Relaxed structures: Pm-3m LaZn(111) on Fm-3m Rh(111)

1 cell of LaZn(111) on 4 of Rh(111), with [01-1] along [10-1]; the film is strained by +1.6% and +1.6% in the plane and −1.1% along its normal. The learned potential PET-MAD placed the film on the substrate, for up to three pairs of terminations. DFT then relaxed up to 6 Å on each side of the interface, with the rest of the substrate held and the rest of the film rigid, and the same atoms of each slab alone.

The interface (6 La, 24 Rh and 6 Zn atoms), relaxed in r2SCAN+rVV10:
36
Lattice="5.3662 0 0 -2.6831 4.6473 0 0 0 38.4" pbc="T T F"
Rh 1.344 0.774 7.379
Rh 4.027 0.774 7.379
Rh 0.002 3.098 7.379
Rh 2.685 3.098 7.379
Rh 0.001 1.547 9.518
Rh 2.684 1.547 9.518
Rh -1.341 3.871 9.518
Rh 1.342 3.871 9.518
Rh 0.006 0.005 11.681
Rh 2.689 0.005 11.681
Rh -1.336 2.328 11.681
Rh 1.347 2.328 11.681
Rh 1.342 0.781 13.848
Rh 4.029 0.772 13.886
Rh 0.01 3.107 13.885
Rh 2.684 3.105 13.882
Rh 0.04 1.533 16.017
Rh 2.661 1.533 16.01
Rh -1.332 3.91 16.01
Rh 1.353 3.873 16.163
Rh -1.34 2.33 18.026
Rh 2.688 0.005 18.39
Rh 5.358 0.004 18.408
Rh 1.341 2.34 18.407
La -1.33 2.326 20.378
Zn 1.352 0.777 20.48
La 1.352 3.876 21.371
Zn -1.336 2.329 23.255
La 1.346 0.781 23.866
Zn 1.345 3.88 25.099
La -1.338 2.331 26.166
Zn 1.343 0.782 27.275
La 1.344 3.874 28.179
Zn -1.335 2.323 29.465
La 1.349 0.773 30.477
Zn 1.347 3.872 31.071

The strained slab of Pm-3m LaZn(111) alone (6 La and 6 Zn atoms), relaxed in r2SCAN+rVV10:
12
Lattice="5.3662 0 0 -2.6831 4.6473 0 0 0 25.6" pbc="T T F"
La -1.29 2.306 7.184
Zn 1.392 0.757 8.034
La 1.348 3.887 9.206
Zn -1.347 2.347 10.237
La 1.345 0.793 11.255
Zn 1.351 3.889 12.343
La -1.332 2.34 13.409
Zn 1.349 0.791 14.518
La 1.35 3.883 15.423
Zn -1.329 2.333 16.709
La 1.356 0.782 17.721
Zn 1.353 3.881 18.315

The interface (6 La, 24 Rh and 6 Zn atoms), relaxed in r2SCAN+rVV10:
36
Lattice="5.3662 0 0 -2.6831 4.6473 0 0 0 38.4" pbc="T T F"
Rh 1.344 0.774 7.24
Rh 4.027 0.774 7.24
Rh 0.002 3.098 7.24
Rh 2.685 3.098 7.24
Rh 0.001 1.547 9.379
Rh 2.684 1.547 9.379
Rh -1.341 3.871 9.379
Rh 1.342 3.871 9.379
Rh 0.006 0.005 11.541
Rh 2.689 0.005 11.541
Rh -1.336 2.328 11.541
Rh 1.347 2.328 11.541
Rh 1.348 0.775 13.738
Rh 4.032 0.777 13.727
Rh 0.003 3.103 13.738
Rh 2.692 3.103 13.738
Rh -0.001 1.546 15.888
Rh 2.701 1.545 15.887
Rh -1.332 3.874 15.949
Rh 1.349 3.885 15.888
Rh 1.346 2.328 18.016
Rh 2.703 0.013 18.144
Rh 5.352 0.015 18.146
Rh 4.029 2.31 18.144
Zn -1.341 3.879 20.107
Zn 4.027 0.78 20.28
La 1.342 2.329 20.512
La -1.373 3.884 23.112
Zn 1.318 2.332 24.065
La 4.003 0.786 25.11
Zn -1.363 3.885 26.177
La 1.321 2.332 27.251
Zn 4.003 0.782 28.249
La -1.359 3.87 29.313
Zn 1.328 2.313 30.445
La 4.014 0.762 31.238

The strained slab of Pm-3m LaZn(111) alone (6 La and 6 Zn atoms), relaxed in r2SCAN+rVV10:
12
Lattice="5.3662 0 0 -2.6831 4.6473 0 0 0 25.6" pbc="T T F"
Zn -1.359 3.884 7.223
La 1.336 2.329 7.89
Zn 4.007 0.786 8.873
La -1.368 3.892 10.15
Zn 1.315 2.343 11.045
La 3.999 0.795 12.188
Zn -1.367 3.893 13.255
La 1.317 2.341 14.328
Zn 3.998 0.791 15.326
La -1.364 3.878 16.391
Zn 1.323 2.321 17.523
La 4.01 0.77 18.316
